Relaxed surfaces of Cs4MgAl6F24 (R-3m)

Miller indices refer to the conventional cell with roughly a = 7.0 Å, c = 34.9 Å. A slab's termination, or an adsorbate's site, needn't be the most stable one. Unless it was free, the lattice is the bulk crystal's, which may come from another functional.

A (0001) slab (6 Al, 4 Cs, 24 F and 1 Mg atoms), relaxed in r2SCAN+rVV10:
35
Lattice="6.9478 0 0 -3.4739 6.017 0 0 0 27.0107" pbc="T T F"
Cs 0 0 8.41
F 3.474 0.242 8.915
F 1.947 2.887 8.915
F 5.001 2.887 8.915
F 0 2.459 10.491
F -1.345 4.788 10.491
F 1.345 4.788 10.491
Al 3.474 0.004 10.591
Al 1.74 3.007 10.591
Al 5.208 3.007 10.591
F 2.184 1.261 10.956
F 4.764 1.261 10.956
F 3.474 3.495 10.956
F -1.426 3.188 12.392
F 1.426 3.188 12.392
F 0 5.658 12.392
Cs 0 0 12.745
Mg 0 4.011 13.505
Cs 3.474 2.006 14.265
F 0 2.364 14.618
F -1.426 4.835 14.618
F 1.426 4.835 14.618
F 1.29 0.745 16.055
F 5.658 0.745 16.055
F 3.474 4.528 16.055
Al 0 2.002 16.419
Al -1.74 5.016 16.419
Al 1.74 5.016 16.419
F -1.345 3.235 16.52
F 1.345 3.235 16.52
F 0 5.564 16.52
F 0 1.764 18.095
F -1.947 5.135 18.095
F 1.947 5.135 18.095
Cs 3.474 2.006 18.601

A (11-26) slab (24 Al, 16 Cs, 96 F and 4 Mg atoms), relaxed in r2SCAN+rVV10 with the first 62 atoms held:
140
Lattice="12.0339 0 0 4.0113 13.8548 0 0 0 30.0086" pbc="T T F"
F 12.96 12.474 12.583
F 4.845 5.079 12.804
F 7.869 9.123 12.802
F 6.943 12.341 12.813
F 5.678 2.45 12.95
F 6.757 6.741 12.903
Cs 12.034 2.695 13.092
F 4.787 0.15 13.169
F 9.253 7.05 13.153
Cs 14.04 9.743 13.162
F 7.283 0.521 13.313
Al 3.008 0.018 13.548
Al 9.025 0.018 13.548
Mg 4.011 3.402 13.502
Al 5.014 6.787 13.455
Al 11.031 6.786 13.455
F 12.774 6.284 13.69
F 3.236 6.655 13.834
Cs 10.028 10.917 13.842
Cs 8.023 4.11 13.911
F 14.815 13.61 13.851
F 1.266 0.064 14.101
F 2.344 4.355 14.054
F 3.178 1.726 14.199
F 5.091 8.319 14.19
F 4.165 11.537 14.201
F 11.108 8.185 14.42
F 9.195 1.432 14.706
F 10.554 5.641 14.799
Al 2.006 5.915 14.958
F 5.562 5.981 14.996
F 12.489 12.937 15.012
Al 4.011 13.002 15.05
F 7.497 13.276 15.209
F 4.845 3.631 15.303
F 6.943 10.732 15.589
F 10.862 3.337 15.81
F 13.886 7.381 15.808
F 12.96 10.599 15.819
F 12.774 4.998 15.908
F 11.695 0.708 15.955
Cs 6.017 0.953 16.097
F 3.236 5.308 16.158
Cs 8.023 8.001 16.167
F 14.815 12.263 16.174
F 5.277 12.634 16.318
Mg 10.028 1.66 16.507
Al 5.014 5.044 16.461
Al 11.031 5.044 16.461
Al 7.02 12.131 16.553
Al 13.037 12.131 16.553
F 6.757 4.542 16.696
F 9.253 4.913 16.84
Cs 4.011 9.174 16.847
Cs 2.006 2.368 16.917
F 8.798 11.868 16.856
F 8.361 2.613 17.059
F 11.294 12.177 17.106
F 11.108 6.577 17.195
F 10.182 9.795 17.207
F 13.206 13.839 17.204
F 5.091 6.443 17.425
F 12.203 2.383 7.652
Al 12.007 2.658 9.241
F 4.629 7.172 9.244
F 3.437 3.101 9.305
F 2.823 0.532 9.463
F 8.614 0.803 9.471
F 8.867 3.497 9.485
F 12.544 8.19 9.642
F 5.563 9.863 9.594
F 11.56 4.239 9.688
F 10.547 6.662 9.678
Cs 12.973 11.848 9.74
Cs 5.887 4.516 9.805
F 10.803 1.758 10.045
F 10.82 9.952 10.109
Cs 7.781 11.65 10.208
F 1.241 2.373 10.333
Al 10.977 8.254 10.319
Al 4.923 8.467 10.315
Al 3.094 1.871 10.49
Mg 9.886 5.016 10.547
Al 8.993 2.035 10.578
Cs 2.131 5.992 10.643
F 3.356 9.139 10.609
F 6.681 7.993 10.724
F 4.834 1.458 10.813
F 9.232 8.321 10.839
F 8.291 5.984 11.101
F 7.308 2.074 11.21
F 10.383 13.334 11.208
F 9.601 3.373 11.668
F 3.175 3.186 11.757
F 4.576 7.44 11.827
Al 7.98 7.637 11.928
F 2.548 0.832 11.956
Al 6.039 0.944 12.039
F 11.507 7.898 11.979
F 9.451 1 12.054
F 10.941 5.486 12.2
F 7.11 13.432 17.809
F 4.589 4.062 17.954
Al 8 4.119 17.969
F 6.544 11.019 18.029
F 11.492 4.231 18.053
Al 10.071 11.281 18.081
F 13.475 11.478 18.182
F 4.439 1.69 18.341
F 10.864 1.876 18.251
F 6.732 2.988 18.799
F 7.668 5.584 18.801
F 9.76 12.934 18.908
F 9.206 3.605 19.196
F 8.819 10.597 19.169
F 11.37 10.925 19.285
Al 5.046 3.027 19.43
F 14.694 9.779 19.399
Cs 3.886 12.926 19.365
Mg 4.153 0.047 19.462
Al 10.946 3.192 19.518
F 12.798 2.689 19.675
Al 13.128 10.451 19.694
Al 7.073 10.664 19.69
Cs 10.269 7.268 19.8
F 7.23 8.966 19.899
F 3.237 3.305 19.964
Cs 8.153 0.547 20.203
F 2.479 0.824 20.321
Cs 5.078 7.07 20.269
F 7.504 12.256 20.33
F 12.488 9.055 20.414
F 5.507 10.728 20.367
F 5.172 1.566 20.523
F 5.426 4.26 20.538
F 11.217 4.531 20.546
F 10.602 1.962 20.704
Al 2.033 2.404 20.767
F 13.422 11.745 20.765
F 1.836 2.68 22.356

A (11-23) slab (24 Al, 16 Cs, 96 F and 4 Mg atoms), relaxed in r2SCAN+rVV10 with the first 50 atoms held:
140
Lattice="12.0339 0 0 -2.0057 12.4801 0 0 0 29.6769" pbc="T T F"
F 9.503 9.028 12.45
F 2.746 1.875 12.659
F 5.242 2.27 12.71
F 7.096 3.97 12.654
F 1.08 3.896 12.909
F 5.678 10.456 12.864
Cs 0 10.728 12.943
Mg 4.011 11.513 13.17
F 8.949 6.65 13.431
Cs 8.023 12.298 13.398
F 4.35 0.09 13.477
F 4.787 8.277 13.63
F 2.932 6.576 13.686
F 7.283 8.671 13.681
F 0.526 1.518 13.89
Al 4.011 1.823 13.979
F 7.568 1.896 14
Al 3.008 8.24 14.03
Al 9.025 8.24 14.03
F 3.178 10.054 14.25
F -1.23 8.057 14.387
F 3.858 3.45 14.45
Cs 10.028 4.138 14.65
F 1.266 8.417 14.555
F 9.195 9.891 14.814
F 4.845 12.168 14.863
Cs 6.017 5.441 15.027
F 2.746 1.162 15.121
F 0.153 6.129 15.227
F 5.242 1.522 15.29
F -1.172 12.005 15.426
Al 1.003 1.339 15.647
Al 7.02 1.339 15.647
F 8.478 7.683 15.677
Al 0 7.756 15.698
F 3.486 8.061 15.786
F 8.763 0.908 15.996
F 11.259 1.303 16.046
F 1.08 3.003 15.991
F 7.096 2.929 16.246
F -0.339 9.489 16.2
Cs 6.017 9.761 16.279
Mg 10.028 10.546 16.507
Cs 2.006 11.331 16.734
F 2.932 5.683 16.767
F 8.361 11.603 16.813
F 8.949 5.609 17.023
F 10.804 7.31 16.967
F 1.266 7.704 17.018
F 6.543 0.551 17.227
F 0.173 9.101 7.685
F 2.156 3.177 7.955
F 6.526 1.731 8.053
F 7.637 4.446 8.089
F 0.716 1.394 8.862
Al 6.943 3.144 8.911
Cs 6.448 6.905 8.924
Al 0.901 3.222 9.074
F 5.403 3.935 9.107
F 8.599 9.865 9.064
F 3.477 10.139 9.14
Al -0.062 9.731 9.162
F -0.571 11.358 9.18
Cs 3.935 1.132 9.308
F 8.649 2.537 9.303
F 11.161 3.146 9.252
F 0.891 4.89 9.439
Cs 5.865 11.749 9.407
Mg -0.004 0.022 9.97
F 2.844 7.719 10.002
F 10.336 0.904 10.18
F -1.195 8.999 10.204
F 1.23 9.752 10.274
F 8.813 7.59 10.394
Al 9.947 2.681 10.535
F 6.599 2.462 10.578
Al 3.081 9.304 10.613
F 1.636 2.833 10.661
Al 8.971 9.262 10.655
F 9.687 4.298 10.991
F 4.817 9 11.035
F 9.459 10.992 11.046
F 7.278 9.499 11.25
Cs 3.724 5.075 11.451
F 3.157 10.881 11.513
F 0.898 0.637 11.561
Cs -0.401 6.283 11.703
F 8.793 2.08 11.829
F 11.312 2.504 11.809
F 6.212 7.119 11.888
F 6.878 0.476 12.108
Al 1.025 2.301 12.318
Al 7.024 2.285 12.316
F 2.497 8.655 12.298
Al 6.018 8.752 12.368
Al 10.027 0.827 17.308
F 1.514 0.924 17.379
Al 2.987 7.278 17.359
Al 9.022 7.294 17.361
F 9.167 9.103 17.569
F 9.834 2.461 17.789
F 7.252 7.499 17.848
F 4.733 7.075 17.868
Cs 4.413 3.296 17.974
F 3.113 8.943 18.116
Cs 0.287 4.504 18.226
F -1.152 11.178 18.164
F 8.768 0.081 18.427
F 11.228 0.579 18.642
F 4.581 11.067 18.631
F 6.358 5.281 18.686
Al 7.074 0.317 19.022
F 2.375 6.746 19.016
Al 0.931 0.275 19.064
Al 6.098 6.898 19.142
F 9.446 7.117 19.099
F 7.233 1.989 19.283
F 0.776 12.307 19.403
F 5.207 0.58 19.473
F 5.71 8.675 19.497
F 1.168 1.86 19.675
Mg 4.015 9.557 19.707
F 3.12 4.69 20.238
Cs 8.174 10.311 20.27
F 4.884 6.433 20.424
F 7.397 7.042 20.373
Cs 0.076 8.447 20.369
F 2.576 10.701 20.497
F -1.472 11.92 20.536
Al 2.068 12.328 20.515
F 10.643 5.644 20.57
Al 3.11 6.357 20.602
F 5.441 12.194 20.612
Cs 9.597 2.674 20.753
Al 9.102 6.435 20.766
F 3.295 8.185 20.815
F 8.408 5.133 21.588
F 9.519 7.848 21.624
F 1.856 6.402 21.722
F 3.839 0.479 21.992

A (10-14) slab (18 Al, 12 Cs, 72 F and 3 Mg atoms), relaxed in r2SCAN+rVV10 with the first 47 atoms held:
105
Lattice="6.9478 0 0 0 14.4238 0 0 0 31.1824" pbc="T T F"
F 0 2.708 12.742
F 0 9.572 12.752
F 1.343 4.822 12.992
F 5.605 4.822 12.992
Cs 3.474 9.525 13.19
Cs 3.474 2.198 13.268
F 1.444 7.279 13.283
F 5.504 7.279 13.283
F 1.282 11.7 13.258
F 5.666 11.7 13.258
F 1.604 14.298 13.524
F 5.344 14.298 13.524
F 3.474 5.872 13.854
F 3.474 12.692 14.032
Al 1.737 5.874 14.427
Al 5.211 5.874 14.427
Al 1.737 12.933 14.53
Al 5.211 12.933 14.53
F 0 6.116 14.925
F 0 12.935 15.103
F 1.87 4.509 15.433
F 5.078 4.509 15.433
Cs 0 2.186 15.689
F 2.192 7.107 15.699
F 4.756 7.107 15.699
F 2.03 11.528 15.674
F 4.918 11.528 15.674
Cs 0 9.282 15.767
F 2.131 13.985 15.965
F 4.817 13.985 15.965
F 3.474 1.676 16.215
F 3.474 9.235 16.205
Al 3.474 7.548 16.927
Al 3.474 0.183 17.03
Mg 3.474 11.077 16.979
F 3.474 6.055 17.742
F 3.474 12.919 17.752
F 2.131 8.169 17.992
F 4.817 8.169 17.992
Cs 0 12.872 18.191
F 2.192 0.623 18.258
F 4.756 0.623 18.258
Cs 0 5.544 18.268
F 2.03 10.626 18.284
F 4.918 10.626 18.284
F 1.87 3.221 18.524
F 5.078 3.221 18.524
Cs 0 6.434 7.834
F 1.969 3.994 8.13
F 4.979 3.994 8.13
F 2.069 8.329 8.301
F 4.878 8.329 8.301
Cs 0 13.082 8.371
F 2.034 11.042 8.599
F 4.914 11.042 8.599
F 0 2.6 8.873
F 0 9.603 9.065
F 1.947 1.096 9.174
F 5 1.096 9.174
Al 1.752 2.776 9.277
Al 5.196 2.776 9.277
Al 1.76 9.567 9.475
Al 5.187 9.567 9.475
F 3.474 2.94 9.898
Cs 3.474 6.218 10.113
F 3.474 9.546 10.146
Cs 3.474 13.026 10.648
F 1.4 8.225 10.71
F 5.548 8.225 10.71
F 1.296 3.622 10.761
F 5.651 3.622 10.761
F 1.364 10.682 10.966
F 5.584 10.682 10.966
F 0 5.826 11.135
F 0 12.785 11.253
Al 0 4.222 11.947
Mg 0 7.724 11.971
Al 0 11.234 12.016
F 0 9.28 18.864
F 0 1.676 19.084
Al 1.762 1.832 19.528
Al 5.186 1.832 19.528
Al 1.72 9.232 19.472
Al 5.228 9.232 19.472
F 3.474 9.362 19.927
F 3.474 1.902 20.116
F 1.501 7.764 20.345
F 5.447 7.764 20.345
Cs 3.474 5.692 20.606
F 0 12.476 20.62
F 1.419 0.48 20.704
F 5.529 0.48 20.704
F 1.295 10.373 20.828
F 5.653 10.373 20.828
Cs 3.474 12.49 20.803
F 1.307 2.957 21.047
F 5.641 2.957 21.047
Mg 0 13.954 21.873
Al 0 11.233 21.952
Al 0 2.827 22.158
F 1.214 12.503 22.603
F 5.734 12.503 22.603
F 0 1.283 22.847
F 0 4.081 23.198
F 0 10.097 23.154

A (11-23) slab (24 Al, 16 Cs, 96 F and 4 Mg atoms), relaxed in r2SCAN+rVV10 with the first 59 atoms held:
140
Lattice="12.0339 0 0 -2.0057 12.4801 0 0 0 30.851" pbc="T T F"
F -0.339 9.489 12.605
F 7.096 2.929 12.651
Cs 6.017 9.761 12.684
Mg 10.028 10.546 12.912
Cs 2.006 11.331 13.139
F 2.932 5.683 13.173
F 8.361 11.603 13.218
F 8.949 5.609 13.428
F 10.804 7.31 13.372
F 1.266 7.704 13.423
F 6.543 0.551 13.632
F 1.551 0.929 13.741
Al 10.028 0.856 13.72
Al 3.008 7.273 13.772
Al 9.025 7.273 13.772
F 9.195 9.087 13.992
F 4.787 7.09 14.129
F 9.875 2.483 14.192
F 7.283 7.451 14.297
Cs 4.011 3.171 14.391
F 3.178 8.924 14.555
F -1.172 11.201 14.605
Cs 0 4.474 14.769
F 8.763 0.195 14.863
F 11.259 0.555 15.031
F 6.17 5.162 14.968
F 4.845 11.038 15.168
Al 1.003 0.372 15.389
Al 7.02 0.372 15.389
F 2.461 6.716 15.419
Al 6.017 6.789 15.44
F 9.503 7.094 15.528
F 7.096 2.036 15.733
F 0.74 12.421 15.738
F 5.242 0.336 15.788
F 5.678 8.522 15.942
F 1.08 1.962 15.988
Cs 0 8.794 16.021
Mg 4.011 9.579 16.248
F 8.949 4.716 16.509
Cs 8.023 10.364 16.476
F 2.344 10.636 16.555
F 4.787 6.343 16.709
F 2.932 4.642 16.764
F 7.283 6.737 16.759
F -1.48 12.065 16.969
Al 3.008 6.306 17.108
Al 9.025 6.306 17.108
Al 2.006 12.369 17.057
F 5.562 12.442 17.078
F 3.178 8.12 17.329
F 3.858 1.516 17.528
F 10.804 6.123 17.466
F 1.266 6.484 17.634
Cs 10.028 2.204 17.728
F 9.195 7.957 17.892
F 4.845 10.234 17.942
Cs 6.017 3.507 18.105
F 0.74 11.708 18.2
F 6.225 8.103 7.461
F 6.882 3.079 7.601
F 8.724 1.386 8.228
F 6.517 0.118 8.367
Al 7.096 1.771 8.597
F 9.399 9.203 8.925
Al 6.015 8.673 8.965
F 2.874 9.585 8.98
F 5.628 10.33 9.091
Cs -0.153 10.55 9.126
F 5.38 2.053 9.287
F 2.958 2.277 9.339
F 2.53 7.012 9.618
Mg 3.933 11.242 9.625
Cs 1.272 4.489 9.661
F 8.965 6.701 9.705
Cs 8.226 12.218 9.825
F 4.769 8.018 9.924
F 2.25 12.244 9.893
F 7.261 8.598 10.117
F 0.496 1.442 10.303
Al 4.066 1.457 10.286
F 7.55 1.969 10.346
Al 9.118 8.266 10.373
Al 2.989 8.435 10.416
F -1.155 8.056 10.754
F 1.3 8.684 11.019
F 3.602 10.017 11.128
Cs 9.422 4.189 11.213
F 4.802 12.26 11.166
F 9.177 9.863 11.293
F 2.812 1.095 11.529
F 0.257 6.186 11.644
F 5.168 1.602 11.684
F -1.133 11.952 11.836
Al 1.002 1.292 11.967
Al 7.015 1.363 12.034
F 8.582 7.636 12.03
Al 0.016 7.812 12.109
F 3.443 7.859 12.089
F 1.221 2.982 12.283
F 8.758 0.912 12.373
F 11.288 1.321 12.5
F 3.22 12.099 18.368
F 0.149 4.267 18.522
F -1.318 10.222 18.616
F 8.459 5.662 18.732
Al -0.969 11.993 18.698
Al 0 5.947 18.849
Al 4.989 11.828 18.807
F 1.173 1.198 18.95
F 3.427 6.058 18.863
F 6.813 11.483 19.072
F -0.347 7.702 19.169
F 9.262 12.159 19.194
F 7.097 0.995 19.33
Mg 10.016 8.653 19.645
Cs 5.95 7.673 19.755
F 8.294 9.748 19.955
F 10.775 5.588 20.13
F 1.308 5.993 20.107
F 4.4 4.348 20.304
Cs 2.144 9.226 20.257
F 4.569 11.045 20.301
Al 8.108 11.453 20.326
Al 8.972 5.479 20.409
F -0.398 11.731 20.405
F 9.217 3.784 20.496
Al 2.97 5.302 20.492
F 9.128 7.242 20.645
Cs 3.909 1.432 20.672
F 9.447 0.249 21.172
F 7.457 5.505 21.171
F 2.169 4.012 21.299
F -1.183 9.386 21.278
Cs -0.299 2.433 21.391
F 3.471 6.646 21.399
F 9.347 11.226 21.615
Al -0.87 11.002 21.946
F 0.679 10.519 22.462
F -0.979 12.415 22.884

A (10-11) slab (12 Al, 8 Cs, 48 F and 2 Mg atoms), relaxed in r2SCAN+rVV10 with the first 30 atoms held:
70
Lattice="6.9478 0 0 -3.4739 12.1535 0 0 0 28.2489" pbc="T T F"
F 0 2.684 12.376
F 1.87 4.357 12.574
F 5.078 4.357 12.574
Cs 0 11.016 12.554
Al 1.737 2.699 12.929
Al 5.211 2.699 12.929
Al 3.474 8.958 12.898
F 3.474 10.793 12.935
F 3.474 7.262 13.027
Cs 0 6.58 13.296
F 1.444 0.948 13.394
F 5.504 0.948 13.394
F 3.474 2.465 13.452
F -2.131 9.086 14.124
F 2.131 9.086 14.124
Mg 0 0 14.397
F 1.343 3.068 14.67
F 5.605 3.068 14.67
F 0 9.688 15.343
F -2.03 11.205 15.401
F 2.03 11.205 15.401
Cs 3.474 5.573 15.498
F 0 4.892 15.768
F 0 1.361 15.86
Al 0 3.196 15.896
Al -1.737 9.454 15.866
Al 1.737 9.454 15.866
Cs 3.474 1.137 16.241
F -1.604 7.796 16.221
F 1.604 7.796 16.221
F 1.162 9.695 8.215
F 4.571 1.03 8.671
F 2.117 1.962 8.705
Mg 0.361 11.379 8.847
F -1.32 10.355 8.933
F -1.673 7.357 9.151
F 1.81 7.368 9.45
F 3.501 9.301 9.397
F 3.914 3.601 9.478
Cs 1.028 4.708 9.504
Al 3.463 2.006 9.831
Al -1.747 8.88 9.79
Al 1.748 9.019 9.794
Cs 0.157 0.507 10.216
F 1.589 10.785 10.236
F 3.022 0.259 10.273
F -0.027 8.864 10.405
F 4.729 1.999 11.25
F 2.223 2.332 11.227
F -2.181 9.035 11.525
F 2.21 8.875 11.588
F 3.476 9.441 16.405
F 5.652 3.11 17.197
F 1.295 3.206 17.197
F -1.226 10.003 17.524
F 1.232 9.989 17.537
F 3.448 3.417 18.272
F 4.86 5.459 18.633
Al 5.19 3.816 18.77
F 0.165 11.988 18.816
Al 1.723 3.7 18.879
Al -0.051 10.305 18.89
F -0.011 4.143 19.074
Cs 3.397 7.889 19.111
F 2.182 5.226 19.417
Cs 6.698 0.039 19.643
F 1.635 2.289 19.778
F 1.136 9.674 19.947
F -1.414 10.059 19.917
F 5.149 2.637 19.963

A (21-34) slab (30 Al, 20 Cs, 120 F and 5 Mg atoms), relaxed in r2SCAN+rVV10 with the first 73 atoms held:
175
Lattice="12.6402 0 0 3.8189 17.9811 0 0 0 29.1662" pbc="T T F"
Cs 6.327 4.026 12.221
F 4.703 6.538 12.333
F 13.155 4.144 12.365
F 6.613 15.323 12.502
F 11.332 6.205 12.6
Al 9.567 6.693 12.732
Al 11.477 15.683 12.732
Al 3.073 6.73 12.777
Al 4.982 15.721 12.777
F 15.858 16.209 12.909
F 7.937 7.091 13.007
F 10.216 0.288 13.144
F 9.846 15.876 13.175
Cs 4.404 0.407 13.288
F 13.949 6.765 13.281
Cs 12.501 9.426 13.322
F 11.224 12.238 13.293
F 2.58 3.264 13.41
F 5.585 9.45 13.352
F 9.322 5.036 13.451
F 4.53 14.155 13.607
Al 8.613 0.855 13.834
F 3.325 8.195 13.843
F 11.969 17.073 13.803
F 9.315 2.544 13.87
Mg 12.64 5.369 13.857
Al 4.027 9.883 13.879
F 4.49 11.646 13.91
F 11.929 14.565 14.106
F 3.319 5.702 14.262
F 10.06 7.474 14.304
F 7.055 1.289 14.362
Cs 12.779 1.313 14.391
F 11.332 3.973 14.432
Cs 8.236 10.331 14.425
F 5.235 16.482 14.421
F 6.613 12.844 14.538
F 2.424 10.45 14.57
F 4.703 3.648 14.707
F 13.241 12.511 14.804
Al 9.567 4.008 14.937
Al 11.477 12.999 14.936
Al 3.073 4.045 14.982
Al 4.982 13.036 14.982
F 1.308 4.533 15.114
F 9.846 13.397 15.211
F 12.125 6.594 15.348
F 7.937 4.201 15.38
F 9.315 0.563 15.497
Cs 6.314 6.713 15.493
F 3.218 13.071 15.486
Cs 14.411 15.731 15.527
F 4.49 9.57 15.615
F 7.495 15.755 15.556
F 11.231 11.342 15.656
F 2.621 2.48 15.812
F 10.06 5.398 16.008
Al 10.522 7.161 16.039
F 5.235 14.501 16.048
F 11.224 8.85 16.075
Mg 14.55 11.675 16.061
Al 5.937 16.189 16.084
F 6.399 17.952 16.115
F 10.019 2.889 16.311
F 5.228 12.008 16.467
F 11.969 13.78 16.508
F 3.325 4.806 16.626
Cs 2.048 7.619 16.596
F 8.965 7.595 16.567
F 13.241 10.279 16.637
Cs 10.146 16.637 16.63
F 4.703 1.168 16.743
F 4.334 16.756 16.775
F 9.849 12.531 6.946
F 12.072 11.345 8.214
Al 10.457 11.874 8.303
F 3.377 13.986 8.801
F 9.619 10.506 8.9
F 14.4 8.985 9.04
F 5.737 14.991 9.029
F 4.476 17.074 9.455
Mg 13.121 10.478 9.618
Al 4.127 15.279 9.551
F 6.342 0.277 9.745
F 10.306 12.899 9.664
F 8.236 2.008 9.824
F 2.633 0.506 9.925
F 11.411 9.17 9.885
F 4.352 9.446 9.861
F 14.958 11.179 9.946
F 1.378 3.766 10.037
Cs 13.017 6.443 9.982
Cs 8.327 15.822 10.177
F 15.192 15.842 10.232
F 8.177 9.074 10.292
F 13.27 17.801 10.304
Al 7.849 0.468 10.475
Al 9.792 9.385 10.496
Al 2.797 9.471 10.501
Al 1.125 0.383 10.636
Cs 6.17 11.388 10.949
F 12.154 11.816 10.903
F 12.041 0.524 10.996
Cs 10.533 3.317 11.039
F 9.382 6.057 11.103
F 3.682 2.982 11.234
F 13.756 9.587 11.188
F 4.538 14.849 11.236
F 2.756 7.814 11.307
F 11.247 16.802 11.318
F 9.979 10.827 11.465
Al 2.102 3.558 11.605
Al 10.644 12.574 11.58
F 11.317 14.215 11.635
Mg 14.529 17.034 11.601
F 1.357 1.833 11.663
F 2.619 5.303 11.737
F 10.055 8.372 11.918
F 9.035 13.034 11.861
F 5.281 17.335 12.018
F 8.004 1.139 12.122
Cs 14.706 13.12 12.094
F 3.387 10.176 12.164
F 13.255 15.674 12.282
F 6.598 9.901 16.981
Al 9.444 1.384 17.11
F 11.176 0.799 17.151
Al 3.031 1.329 17.195
F 7.776 1.69 17.226
Al 11.484 10.298 17.177
Al 4.966 10.412 17.248
F 3.179 10.778 17.303
F 9.768 10.437 17.492
F 14.03 12.898 17.517
F 1.244 1.376 17.614
Cs 8.253 13.012 17.588
F 11.154 6.866 17.667
F 6.543 15.901 17.802
F 12.892 17.693 17.883
Cs 12.307 4.197 17.993
F 4.555 8.719 17.969
F 11.832 11.805 18.145
F 3.221 2.803 18.238
F 13.201 15.216 18.243
Mg 12.607 0.063 18.34
F 4.452 6.267 18.315
Al 12.435 13.509 18.299
Al 3.723 4.487 18.357
F 3.262 0.235 18.605
F 11.886 9.346 18.589
F 9.728 2.171 18.721
F 10.864 14.116 18.683
F 5.145 11.05 18.854
Cs 3.925 13.845 18.909
F 15.113 16.568 18.909
F 5.15 4.073 19.133
F 2.355 5.115 19.1
Al 13.385 16.71 19.247
Al 4.727 7.659 19.301
Cs 9.186 8.261 19.321
Al 6.667 16.589 19.453
F 5.052 17.225 19.606
F 11.989 1.29 19.744
Cs 6.411 1.297 19.822
F 13.175 13.23 19.849
F 6.251 7.638 19.918
Cs 14.142 10.518 19.862
F 6.273 15.047 20.103
F 11.992 16.42 20.117
F 8.149 16.802 20.225
F 9.983 0.106 20.307
Al 10.429 1.924 20.328
F 3.436 7.993 20.275
F 11.131 3.454 20.575
F 9.083 2.111 21.339
